Relaxed crystal structures

Cs3VO4 (Imm2), relaxed in r2SCAN+rVV10:
{"group": "Imm2", "cell": {"a": 6.261, "b": 8.767, "c": 6.719}, "sites": [["Cs", "2a", 0, 0, 0], ["Cs", "4d", 0, 0.2407, 0.5169], ["V", "2b", 0, 0.5, 0.9695], ["O", "4c", 0.2773, 0, 0.3213], ["O", "4d", 0, 0.3375, 0.1125]]}

LiVO3 (R3c), relaxed in r2SCAN+rVV10:
{"group": "R3c", "cell": {"a": 4.92, "c": 13.327}, "sites": [["Li", "6a", 0, 0, 0.282], ["V", "6a", 0, 0, 0.0047], ["O", "18b", 0.0474, 0.3334, 0.0595]]}

NaVO3 (R3c), relaxed in r2SCAN+rVV10:
{"group": "R3c", "cell": {"a": 5.258, "c": 13.217}, "sites": [["Na", "6a", 0, 0, 0.258], ["V", "6a", 0, 0, 0.0106], ["O", "18b", 0.109, 0.3291, 0.0673]]}

LiVWO6 (Cm), relaxed in r2SCAN+rVV10:
{"group": "Cm", "cell": {"a": 9.292, "b": 3.647, "c": 6.567, "beta": 112.8}, "sites": [["Li", "2a", 0, 0, 0], ["V", "2a", 0.8064, 0, 0.33], ["W", "2a", 0.1761, 0, 0.6299], ["O", "2a", 0.6648, 0, 0.0916], ["O", "2a", 0.9727, 0, 0.286], ["O", "2a", 0.6805, 0, 0.5454], ["O", "2a", 0.3332, 0, 0.8804], ["O", "2a", 0.0134, 0, 0.7038], ["O", "2a", 0.2969, 0, 0.4163]]}

LiVWO6 (R3), relaxed in r2SCAN+rVV10:
{"group": "R3", "cell": {"a": 5.023, "c": 13.254}, "sites": [["Li", "3a", 0, 0, 0.782], ["V", "3a", 0, 0, 0.0047], ["W", "3a", 0, 0, 0.4993], ["O", "9b", 0.0458, 0.3259, 0.0625], ["O", "9b", 0.6569, 0.9294, 0.5618]]}

LiVMoO6 (R3), relaxed in r2SCAN+rVV10:
{"group": "R3", "cell": {"a": 5.016, "c": 13.341}, "sites": [["Li", "3a", 0, 0, 0.782], ["V", "3a", 0, 0, 0.0089], ["Mo", "3a", 0, 0, 0.504], ["O", "9b", 0.0417, 0.3247, 0.0643], ["O", "9b", 0.6585, 0.9325, 0.5632]]}

Li2VSbO6 (R3), relaxed in r2SCAN+rVV10:
{"group": "R3", "cell": {"a": 5.007, "c": 13.24}, "sites": [["Li", "3a", 0, 0, 0.782], ["Li", "3a", 0, 0, 0.2664], ["V", "3a", 0, 0, -0.0089], ["Sb", "3a", 0, 0, 0.4891], ["O", "9b", 0.0454, 0.331, 0.0563], ["O", "9b", 0.6423, 0.9533, 0.5586]]}

ZnV2O6 (R3), relaxed in r2SCAN+rVV10:
{"group": "R3", "cell": {"a": 4.989, "c": 13.351}, "sites": [["Zn", "3a", 0, 0, 0.778], ["V", "3a", 0, 0, 0.0043], ["V", "3a", 0, 0, 0.5051], ["O", "9b", 0.0396, 0.3255, 0.0615], ["O", "9b", 0.6634, 0.9276, 0.5597]]}

LiVWO6 (R3), relaxed in r2SCAN+rVV10:
{"group": "R3", "cell": {"a": 4.987, "c": 13.431}, "sites": [["Li", "3a", 0, 0, 0.778], ["W", "3a", 0, 0, -0.0019], ["V", "3a", 0, 0, 0.501], ["O", "9b", 0.0425, 0.3355, 0.0609], ["O", "9b", 0.6656, 0.9297, 0.5578]]}

NaVWO6 (R3), relaxed in r2SCAN+rVV10:
{"group": "R3", "cell": {"a": 5.263, "c": 13.254}, "sites": [["Na", "3a", 0, 0, 0.752], ["W", "3a", 0, 0, -0.0011], ["V", "3a", 0, 0, 0.5033], ["O", "9b", 0.1064, 0.337, 0.063], ["O", "9b", 0.6709, 0.889, 0.5615]]}
